Relaxed structures: P21/c LaTaO4(100) on R3c BiAlO3(11-20)

1 cell of LaTaO4(100) on 1 of BiAlO3(11-20), with [010] along [1-10-1]; the film is strained by −2.4% and −3.4% in the plane and +2.9% along its normal. The learned potential PET-MAD placed the film on the substrate, for up to three pairs of terminations. DFT then relaxed up to 6 Å on each side of the interface, with the rest of the substrate held and the rest of the film rigid, and the same atoms of each slab alone.

The interface (14 Al, 14 Bi, 12 La, 90 O and 12 Ta atoms), relaxed in r2SCAN+rVV10:
142
Lattice="5.3878 0 0 0.0728 7.5934 0 0 0 56" pbc="T T F"
O 4.513 5.861 7.271
O 1.227 2.212 7.426
O 3.182 0.384 8.143
Bi 5.332 0.047 8.173
Bi 0.197 3.829 8.391
Al 2.711 2.104 8.465
O 3.005 3.985 8.486
Al 3.206 5.832 8.512
O 4.566 2.132 9.506
O 1.723 6.189 9.551
O 4.385 6.183 9.869
O 1.884 2.035 10.052
O 0.515 4.073 10.819
Bi 2.764 0.033 11.065
Al 0.294 2.102 11.056
Bi 2.787 3.825 11.136
Al 0.363 5.932 11.068
O 0.445 0.254 11.315
O 1.926 5.852 12.246
O 4.35 2.374 12.335
O 1.647 2.416 12.533
O 4.619 5.865 12.572
O 3.153 0.262 13.546
Bi 0.063 0.044 13.76
Al 3.023 2.116 13.76
Bi 0.099 3.841 13.76
Al 3.06 5.913 13.76
O 3.189 4.058 13.974
O 4.582 2.068 14.949
O 1.712 6.168 15.033
O 1.888 2.068 15.247
O 4.406 6.168 15.163
O 0.495 4.058 16.222
Bi 2.757 0.044 16.436
Al 0.329 2.116 16.436
Bi 2.793 3.841 16.436
Al 0.366 5.913 16.436
O 0.459 0.262 16.65
O 1.925 5.865 17.625
O 4.37 2.372 17.709
O 1.676 2.372 17.838
O 4.619 5.865 17.923
O 3.153 0.262 18.898
Bi 0.063 0.044 19.111
Al 3.023 2.116 19.111
Bi 0.099 3.841 19.111
Al 3.06 5.913 19.111
O 3.189 4.058 19.325
O 4.582 2.062 20.298
O 1.714 6.189 20.347
O 4.392 6.182 20.532
O 1.887 2.058 20.604
O 0.454 4.08 21.524
Bi 2.666 0.067 21.624
Bi 2.708 3.875 21.721
Al 0.25 2.129 21.9
Al 0.261 5.954 21.921
O 0.491 0.273 21.989
O 1.891 5.788 22.894
O 4.282 2.328 23.074
O 1.605 2.489 23.265
O 4.52 5.979 23.389
Al 2.994 1.921 24.163
Al 2.854 6.053 24.338
O 2.881 0.229 24.614
Bi 5.258 7.3 25.233
Bi 5.385 3.85 25.27
O 1.407 5.743 25.487
O 3.428 2.76 25.638
O 4.027 5.528 25.714
O 0.901 3.563 27.327
O 4.195 7.545 27.39
La 2.504 5.8 27.669
O 1.234 0.263 27.844
La 2.781 1.999 27.77
O 3.832 4.06 28.187
O 0.51 5.67 29.11
Ta 5.276 7.577 29.103
O 4.781 1.873 29.201
Ta 5.398 3.783 29.181
O 1.777 3.139 29.905
O 3.524 6.959 29.885
O 0.776 0.211 30.808
O 4.511 4.022 30.89
O 3.147 1.483 31.591
Ta 2.736 3.394 31.614
O 2.127 5.285 31.579
Ta 2.576 7.19 31.599
O 1.35 3.146 32.919
O 3.952 6.95 32.929
La 5.18 1.4 33.047
La 0.092 5.196 33.052
O 3.888 3.476 33.264
O 1.421 7.263 33.27
O 4.06 1.272 35.139
O 1.215 5.076 35.135
La 2.77 3.348 35.36
La 2.544 7.145 35.356
O 1.21 1.602 35.488
O 4.072 5.391 35.475
Ta 5.212 1.368 36.799
O 4.801 3.278 36.806
Ta 0.062 5.163 36.797
O 0.509 7.069 36.809
O 3.479 0.769 37.611
O 1.786 4.557 37.606
O 0.788 1.654 38.483
O 4.484 5.444 38.475
Ta 2.516 1.054 39.291
O 3.159 2.938 39.283
Ta 2.75 4.85 39.291
O 2.143 6.74 39.282
O 3.893 0.826 40.612
O 1.364 4.615 40.602
La 5.194 2.869 40.73
La 0.106 6.666 40.735
O 3.902 4.945 40.947
O 1.362 1.139 40.953
O 4.074 2.742 42.822
O 1.229 6.546 42.818
La 2.485 1.021 43.039
La 2.784 4.817 43.043
O 1.224 3.071 43.171
O 4.086 6.861 43.158
O 0.461 0.929 44.49
Ta 5.21 2.805 44.474
O 4.805 4.732 44.487
Ta 0.091 6.6 44.472
O 3.485 2.178 45.277
O 1.809 5.967 45.269
O 0.789 3.126 46.162
O 4.511 6.919 46.153
O 2.066 0.513 46.923
O 3.191 4.303 46.929
Ta 2.511 2.413 47.008
Ta 2.782 6.209 47.006
La 0.046 0.391 48.207
O 3.975 2.164 48.2
La 5.205 4.187 48.215
O 1.31 5.953 48.183
O 1.354 2.479 48.593
O 3.938 6.287 48.586

The strained slab of P21/c LaTaO4(100) alone (12 La, 48 O and 12 Ta atoms), relaxed in r2SCAN+rVV10:
72
Lattice="5.3878 0 0 0.0728 7.5934 0 0 0 34.56" pbc="T T F"
O 3.925 0.181 6.73
O 1.127 3.986 6.722
O 1.159 0.519 7.125
La 2.661 2.278 7.106
O 3.9 4.309 7.106
La 2.431 6.074 7.116
Ta 5.076 0.26 8.315
Ta 5.36 4.056 8.31
O 4.677 2.167 8.394
O 0.408 5.958 8.399
O 1.688 3.363 9.161
O 3.427 7.162 9.169
O 0.669 0.502 10.047
O 4.38 4.292 10.037
O 3.063 1.745 10.82
O 2.015 5.548 10.818
Ta 2.657 3.677 10.853
Ta 2.46 7.474 10.855
O 1.253 3.406 12.155
O 3.855 7.21 12.165
La 5.083 1.66 12.283
La 5.383 5.457 12.288
O 3.791 3.736 12.5
O 1.324 7.523 12.506
O 3.964 1.533 14.375
O 1.118 5.337 14.371
La 2.673 3.608 14.596
La 2.447 7.406 14.592
O 1.113 1.862 14.724
O 3.975 5.652 14.711
Ta 5.115 1.629 16.035
O 4.704 3.538 16.042
Ta 5.353 5.424 16.033
O 0.412 7.329 16.045
O 3.382 1.029 16.848
O 1.689 4.817 16.842
O 0.692 1.915 17.719
O 4.387 5.705 17.711
Ta 2.419 1.315 18.527
O 3.062 3.198 18.52
Ta 2.654 5.111 18.527
O 2.046 7.001 18.518
O 3.796 1.086 19.849
O 1.268 4.875 19.838
La 5.097 3.13 19.966
La 5.397 6.926 19.971
O 1.265 1.399 20.189
O 3.805 5.206 20.184
O 3.978 3.002 22.058
O 1.132 6.806 22.054
La 2.388 1.282 22.275
La 2.687 5.078 22.279
O 1.127 3.332 22.407
O 3.989 7.121 22.394
O 0.364 1.19 23.726
Ta 5.113 3.065 23.71
O 4.709 4.993 23.723
Ta 5.382 6.861 23.708
O 3.388 2.438 24.513
O 1.712 6.227 24.505
O 0.692 3.387 25.398
O 4.414 7.179 25.389
O 1.969 0.773 26.159
Ta 2.415 2.674 26.245
O 3.094 4.564 26.166
Ta 2.686 6.47 26.242
La 5.337 0.651 27.443
O 3.878 2.424 27.436
O 1.213 6.213 27.42
La 5.108 4.448 27.452
O 1.257 2.739 27.829
O 3.841 6.547 27.822

The interface (14 Al, 14 Bi, 12 La, 90 O and 12 Ta atoms), relaxed in r2SCAN+rVV10:
142
Lattice="5.3878 0 0 0.0728 7.5934 0 0 0 56" pbc="T T F"
O 2.088 2.393 7.074
O 1.519 5.845 7.255
O 3.318 0.109 7.929
Bi 0.89 3.89 7.864
Bi 0.171 0.002 8.312
Al 3.016 1.836 8.46
Al 2.897 6.042 8.51
O 2.832 4.226 8.775
O 4.528 1.928 9.454
O 4.516 6.167 9.577
O 1.822 1.906 9.828
O 1.698 6.447 9.783
O 0.555 4.067 10.772
Al 0.255 2.152 10.944
Al 0.34 5.932 11.028
Bi 2.764 3.925 11.076
Bi 2.682 0.223 11.213
O 0.401 0.295 11.379
O 4.4 2.397 12.32
O 1.914 5.855 12.267
O 1.726 2.326 12.419
O 4.619 5.865 12.546
O 3.153 0.262 13.521
Bi 0.063 0.044 13.735
Al 3.023 2.116 13.735
Bi 0.099 3.841 13.735
Al 3.06 5.913 13.735
O 3.189 4.058 13.949
O 4.582 2.068 14.923
O 1.712 6.168 15.008
O 4.406 6.168 15.137
O 1.888 2.068 15.222
O 0.495 4.058 16.197
Bi 2.757 0.044 16.41
Al 0.329 2.116 16.41
Bi 2.793 3.841 16.41
Al 0.366 5.913 16.41
O 0.459 0.262 16.624
O 1.925 5.865 17.599
O 4.37 2.372 17.683
O 1.676 2.372 17.813
O 4.619 5.865 17.897
O 3.153 0.262 18.872
Bi 0.063 0.044 19.086
Al 3.023 2.116 19.086
Bi 0.099 3.841 19.086
Al 3.06 5.913 19.086
O 3.189 4.058 19.3
O 1.677 6.227 20.305
O 1.752 1.968 20.43
O 4.502 2.097 20.393
O 4.418 6.125 20.525
Bi 2.76 0.205 21.576
O 0.602 4.054 21.618
Al 0.37 2.164 21.81
Al 0.389 5.904 21.82
Bi 2.802 3.949 21.864
O 0.404 0.247 22.018
O 2.051 6.014 22.81
O 1.945 2.075 22.92
O 4.733 2.194 23.386
O 4.837 5.877 23.461
O 2.969 4.056 24.143
Bi 0.157 0.236 24.223
Al 3.141 2.139 24.248
Al 3.166 5.927 24.228
O 3.388 0.233 24.382
Bi 1.141 4.02 25.643
O 2.411 2.295 25.85
O 2.241 5.862 25.769
O 4.405 0.209 27.847
O 1.472 4.015 27.771
La 2.829 6.144 28.126
La 3.106 2.265 28.164
O 4.332 4.354 28.219
O 1.606 0.57 28.373
Ta 0.101 0.286 29.478
O 5.101 2.213 29.545
Ta 0.317 4.103 29.519
O 0.808 5.989 29.521
O 2.088 3.493 30.247
O 3.824 7.23 30.328
O 1.032 0.552 31.226
O 4.752 4.353 31.181
O 3.416 1.821 31.952
Ta 2.999 3.728 31.996
O 2.384 5.606 31.974
Ta 2.831 7.524 31.98
O 1.612 3.474 33.297
O 4.213 7.278 33.307
La 0.053 1.728 33.425
La 0.353 5.525 33.43
O 4.149 3.804 33.642
O 1.682 7.591 33.647
O 4.322 1.601 35.516
O 1.476 5.405 35.513
La 3.032 3.676 35.738
La 2.805 7.474 35.733
O 1.472 1.93 35.865
O 4.333 5.72 35.852
Ta 0.086 1.697 37.176
O 5.062 3.606 37.184
Ta 0.323 5.492 37.175
O 0.77 7.397 37.186
O 3.741 1.097 37.989
O 2.048 4.885 37.983
O 1.05 1.983 38.861
O 4.745 5.773 38.853
Ta 2.777 1.383 39.669
O 3.421 3.266 39.661
Ta 3.012 5.179 39.668
O 2.404 7.069 39.659
O 4.155 1.154 40.99
O 1.626 4.943 40.98
La 0.068 3.197 41.108
La 0.367 6.994 41.113
O 1.624 1.467 41.33
O 4.163 5.274 41.325
O 4.336 3.07 43.2
O 1.49 6.874 43.196
La 2.747 1.349 43.417
La 3.046 5.146 43.421
O 1.486 3.4 43.549
O 4.347 7.189 43.535
Ta 0.353 6.929 44.849
O 0.723 1.258 44.868
Ta 0.083 3.133 44.852
O 5.067 5.061 44.864
O 2.071 6.295 45.647
O 3.747 2.506 45.655
O 1.051 3.455 46.54
O 4.773 7.247 46.531
O 2.328 0.841 47.301
O 3.452 4.632 47.307
Ta 2.773 2.741 47.386
Ta 3.044 6.538 47.383
La 0.307 0.72 48.585
O 4.236 2.492 48.578
La 0.079 4.516 48.593
O 1.572 6.281 48.561
O 1.615 2.807 48.971
O 4.199 6.615 48.964

The interface (14 Al, 14 Bi, 12 La, 90 O and 12 Ta atoms), relaxed in r2SCAN+rVV10:
142
Lattice="5.3878 0 0 0.0728 7.5934 0 0 0 56" pbc="T T F"
O 4.176 2.322 7.121
O 4.414 5.783 7.284
Bi 5.238 3.905 8.018
Bi 5.234 0.099 8.195
O 3.051 0.223 8.184
Al 3.12 2.039 8.583
Al 3.126 5.962 8.622
O 3.176 4.07 8.728
O 1.669 6.189 9.641
O 4.565 1.868 9.662
O 1.837 2.037 9.838
O 4.433 6.305 9.848
O 0.485 4.061 10.849
Al 0.309 2.127 11.058
Bi 2.724 3.9 11.148
Al 0.368 5.93 11.063
Bi 2.72 0.138 11.152
O 0.496 0.266 11.396
O 1.932 5.84 12.27
O 4.388 2.368 12.382
O 1.702 2.361 12.468
O 4.619 5.865 12.577
O 3.153 0.262 13.552
Bi 0.063 0.044 13.766
Al 3.023 2.116 13.766
Bi 0.099 3.841 13.766
Al 3.06 5.913 13.766
O 3.189 4.058 13.98
O 4.582 2.068 14.955
O 1.712 6.168 15.039
O 4.406 6.168 15.169
O 1.888 2.068 15.253
O 0.495 4.058 16.228
Bi 2.757 0.044 16.442
Al 0.329 2.116 16.442
Bi 2.793 3.841 16.442
Al 0.366 5.913 16.442
O 0.459 0.262 16.656
O 1.925 5.865 17.63
O 4.37 2.372 17.715
O 1.676 2.372 17.844
O 4.619 5.865 17.929
O 3.153 0.262 18.903
Bi 0.063 0.044 19.117
Al 3.023 2.116 19.117
Bi 0.099 3.841 19.117
Al 3.06 5.913 19.117
O 3.189 4.058 19.331
O 4.595 2.055 20.317
O 1.75 6.145 20.421
O 4.449 6.173 20.496
O 1.892 2.057 20.603
O 0.494 4.053 21.54
Bi 2.731 0.126 21.75
Al 0.327 2.143 21.845
Bi 2.699 3.906 21.771
Al 0.366 5.918 21.818
O 0.531 0.263 22.043
O 1.891 5.801 23.003
O 4.432 2.083 23.129
O 1.692 2.387 23.185
O 4.622 6 23.231
Al 3.162 5.882 24.247
O 2.97 0.248 24.262
Al 3.07 2.194 24.281
Bi 5.206 0.247 24.42
O 3.158 4.055 24.649
Bi 5.117 4.043 25.611
O 4.118 2.017 25.797
O 4.138 6.076 25.791
O 4.623 4.109 27.685
O 1.64 0.35 27.77
La 3.025 5.883 27.98
La 3.299 2.01 28.112
O 1.773 3.808 28.094
O 4.483 7.561 28.401
Ta 0.585 0.253 29.413
O 5.359 2.165 29.443
Ta 0.436 4.054 29.44
O 1.079 5.935 29.461
O 4.054 4.667 30.149
O 2.309 0.94 30.271
O 1.399 3.807 31.094
O 5.056 0.007 31.171
Ta 3.322 0.635 31.905
O 3.773 2.558 31.89
Ta 3.155 4.435 31.914
O 2.739 6.339 31.877
O 1.938 0.884 33.228
O 4.54 4.688 33.218
La 0.711 6.434 33.346
La 0.411 2.637 33.351
O 4.47 0.571 33.569
O 2.003 4.358 33.564
O 4.676 2.757 35.434
O 1.83 6.561 35.438
La 3.347 0.689 35.655
La 3.12 4.486 35.659
O 1.819 2.442 35.774
O 4.68 6.232 35.787
O 5.382 0.765 37.108
Ta 0.441 2.67 37.097
O 1.089 4.556 37.105
Ta 0.678 6.465 37.098
O 4.104 3.277 37.905
O 2.411 7.065 37.911
O 1.407 2.389 38.774
O 5.102 6.179 38.782
O 3.748 1.093 39.581
Ta 3.14 2.983 39.59
O 2.731 4.896 39.583
Ta 3.375 6.78 39.59
O 4.526 3.219 40.901
O 1.997 7.008 40.912
La 0.397 1.168 41.035
La 0.697 4.965 41.03
O 1.989 2.888 41.247
O 4.528 6.695 41.252
O 4.662 1.288 43.117
O 1.816 5.092 43.121
La 3.106 3.016 43.343
La 3.405 6.812 43.338
O 1.805 0.973 43.457
O 4.666 4.762 43.47
Ta 0.412 1.233 44.771
O 1.085 3.101 44.786
Ta 0.681 5.029 44.773
O 5.429 6.904 44.789
O 4.081 1.867 45.569
O 2.405 5.656 45.577
O 1.379 0.915 46.452
O 5.101 4.707 46.461
O 2.7 3.53 47.229
O 3.824 7.321 47.222
Ta 3.108 1.624 47.305
Ta 3.379 5.42 47.308
O 4.58 1.881 48.483
La 0.685 3.646 48.515
O 1.916 5.67 48.499
La 0.457 7.443 48.507
O 1.953 1.547 48.886
O 4.537 5.355 48.892
